Relaxed structures: Cu2CrS4

One point defect at a time was put into a sheet of Cu2CrS4: Cu-on-S antisite; Cr vacancy; Cu vacancy. The perfect cell has 28 atoms. Its lattice was held, and the atoms relaxed.

A sheet of Cu2CrS4, relaxed in PBEsol:
28
Lattice="10.3778 0 0 0 10.3778 0 0 0 15.6103" pbc="T T F"
S 1.199 1.199 6.527
S 6.388 1.199 6.527
S 3.99 3.99 6.527
S 9.179 3.99 6.527
S 1.199 6.388 6.527
S 6.388 6.388 6.527
S 3.99 9.179 6.527
S 9.179 9.179 6.527
Cr 0 0 7.805
Cu 2.594 0 7.805
Cr 5.189 0 7.805
Cu 7.783 0 7.805
Cu 0 2.594 7.805
Cu 5.189 2.594 7.805
Cr 0 5.189 7.805
Cu 2.594 5.189 7.805
Cr 5.189 5.189 7.805
Cu 7.783 5.189 7.805
Cu 0 7.783 7.805
Cu 5.189 7.783 7.805
S 3.99 1.199 9.083
S 9.179 1.199 9.083
S 1.199 3.99 9.083
S 6.388 3.99 9.083
S 3.99 6.388 9.083
S 9.179 6.388 9.083
S 1.199 9.179 9.083
S 6.388 9.179 9.083

A neutral Cu-on-S antisite in a sheet of Cu2CrS4, 28-atom cell, spin-polarized, relaxed in PBEsol:
28
Lattice="10.3778 0 0 0 10.3778 0 0 0 15.6103" pbc="T T F"
S 6.299 1.158 6.402
S 1.158 6.299 6.402
S 6.281 6.281 6.377
S 9.349 9.349 6.425
S 9.197 3.778 6.504
S 3.857 3.857 6.489
S 3.778 9.197 6.504
Cu 7.728 5.083 7.615
Cu 5.083 7.728 7.615
Cu 10.376 7.732 7.642
Cu 7.732 10.376 7.642
Cr 5.124 5.124 7.72
Cr 10.324 5.125 7.699
Cr 5.125 10.324 7.699
Cu 5.211 2.536 7.759
Cu 2.536 5.211 7.759
Cu 10.346 2.526 7.946
Cu 2.526 10.346 7.946
Cr 10.281 10.281 8.043
Cu 2.646 2.646 8.123
S 9.08 6.358 8.864
S 6.358 9.08 8.864
S 6.369 3.963 8.993
S 3.963 6.369 8.993
S 3.987 1.145 9.128
S 9.046 1.14 9.131
S 1.145 3.987 9.128
S 1.14 9.046 9.131

A neutral Cr vacancy in a sheet of Cu2CrS4, 28-atom cell, relaxed in PBEsol:
27
Lattice="10.3778 0 0 0 10.3778 0 0 0 15.6103" pbc="T T F"
S 0.717 0.717 6.336
S 9.661 9.661 6.336
S 3.996 3.996 6.522
S 6.382 6.382 6.522
S 6.464 1.174 6.574
S 9.204 3.914 6.574
S 1.174 6.464 6.574
S 3.914 9.204 6.574
Cu 2.443 0 7.805
Cr 5.189 0 7.805
Cu 7.935 0 7.805
Cu 0 2.443 7.805
Cu 5.189 2.586 7.805
Cr 0 5.189 7.805
Cu 2.586 5.189 7.805
Cr 5.189 5.189 7.805
Cu 7.792 5.189 7.805
Cu 5.189 7.792 7.805
Cu 0 7.935 7.805
S 3.914 1.174 9.037
S 1.174 3.914 9.037
S 9.204 6.464 9.037
S 6.464 9.204 9.037
S 6.382 3.996 9.088
S 3.996 6.382 9.088
S 9.661 0.717 9.274
S 0.717 9.661 9.274

A neutral Cu vacancy in a sheet of Cu2CrS4, 28-atom cell, spin-polarized, relaxed in PBEsol:
27
Lattice="10.3778 0 0 0 10.3778 0 0 0 15.6103" pbc="T T F"
S 4.165 9.119 6.198
S 6.44 1.289 6.381
S 3.913 4.093 6.385
S 6.483 6.306 6.476
S 9.304 3.862 6.636
S 1.125 6.448 6.638
S 9.286 9.315 6.663
S 1.581 1.063 7.151
Cr 5.167 0 7.477
Cu 5.001 2.566 7.593
Cu 5.254 7.79 7.635
Cr 5.178 5.179 7.703
Cu 7.776 0.159 7.806
Cu 7.776 5.02 7.806
Cu 2.587 5.237 7.806
Cr 10.374 5.179 7.91
Cu 0.173 2.566 8.019
Cu 10.298 7.79 7.977
Cr 0.007 0 8.135
S 3.593 1.063 8.462
S 6.266 9.315 8.949
S 6.248 3.862 8.976
S 4.049 6.448 8.975
S 9.069 6.306 9.136
S 9.112 1.289 9.232
S 1.261 4.093 9.227
S 1.009 9.119 9.415
